Relaxed surfaces of SnAs (C2/m)

Miller indices refer to the conventional cell with roughly a = 16.7 Å, b = 4.0 Å, c = 10.3 Å, beta = 99.0°. A slab's termination, or an adsorbate's site, needn't be the most stable one. Unless it was free, the lattice is the bulk crystal's, which may come from another functional.

A (20-1) slab (12 As and 12 Sn atoms), relaxed in r2SCAN+rVV10:
24
Lattice="4.0652 0 0 2.0326 12.0717 0 0 0 26.7883" pbc="T T F"
As 4.065 5.564 7.159
As 2.033 1.842 7.961
As 2.033 9.276 8.034
Sn 2.033 4.44 8.429
Sn 4.065 7.707 8.702
Sn 4.065 1.383 9.612
Sn 2.033 10.685 10.306
Sn 2.033 4.378 11.26
Sn 4.065 7.619 11.537
As 4.065 2.794 11.887
As 4.065 10.223 11.956
As 2.033 6.514 12.822
As 2.033 0.888 13.967
As 2.033 9.25 14.833
As 4.065 4.608 14.902
Sn 2.033 11.855 15.252
Sn 2.033 3.024 15.528
Sn 4.065 8.788 16.483
Sn 4.065 6.018 17.176
Sn 2.033 11.767 18.087
Sn 2.033 2.962 18.359
As 2.033 5.559 18.827
As 4.065 10.197 18.754
As 4.065 1.837 19.629
